Crystal record: CsKNaAs (P-3m1)

CsKNaAs was modelled from CsKNaP (P-3m1; itself a constructed crystal) by replacing P by As.

How was it computed?
HSE06: hybrid DFT (our DFT code), gave the structure
r2SCAN: meta-GGA DFT (our DFT code), relaxed for itself
MACE-MPA-0: machine-learned potential, relaxed for itself
r2SCAN+D3(BJ): meta-GGA DFT (GPAW), at the HSE06 geometry

Computing times, on virtual CPUs of a shared AMD EPYC server
Method | k-points | One run
HSE06 (our DFT code) | 6×6×3 | 38 s on 4 CPUs
r2SCAN (our DFT code) | 6×6×3 | 44 s on 1 CPU
r2SCAN+D3(BJ) (GPAW) | 6×6×3 | not given
DSH (VASP) | 4×4×1 | not given
MACE-MPA-0 | n/a | under 1 s on 1 CPU
One run is the wall time to compute the 8-atom cell from scratch, at fixed geometry with those k-points, plus any analysis of its bands, orbitals and charges, which differs between methods. One run of DSH (VASP) leaves out the run for its permittivity.

Where are the atoms?
The crystal is trigonal (P-3m1). Its primitive cell in fractional coordinates:
a, b, c = 5.358, 5.358, 12.129 Å; α, β, γ = 90°, 90°, 120°
Na 0 0 0.2899
Na 0 0 0.7101
As 0.3333 0.6667 0.717
As 0.6667 0.3333 0.283
K 0.3333 0.6667 0.4236
K 0.6667 0.3333 0.5764
Cs 0.3333 0.6667 0.1146
Cs 0.6667 0.3333 0.8854

What does the calculation predict?
Band gap (eV): HSE06 gives 0.74, r2SCAN gives 0.66, r2SCAN+D3(BJ) gives 0.58
Formation energy (eV/atom): HSE06 gives −0.398, r2SCAN gives −0.494, MACE-MPA-0 gives −0.358
Volume per atom (Å³): HSE06 gives 37.70, r2SCAN gives 36.67, MACE-MPA-0 gives 38.31
Bulk modulus (GPa): MACE-MPA-0 gives 10
Harmonic-mean electron mass (m_e): r2SCAN gives 0.166
Shear modulus (GPa): MACE-MPA-0 gives 6
Debye temperature from elasticity (K): MACE-MPA-0 gives 144

In HSE06 the gap is direct. The hybrid DSH in the program VASP disagrees on the band gap, giving 1.17 eV. LDA in the program VASP disagrees on the volume per atom, giving 33.09 Å³.

What is known of its stability?
At 0 K, HSE06 finds no imaginary vibration at the zone centre.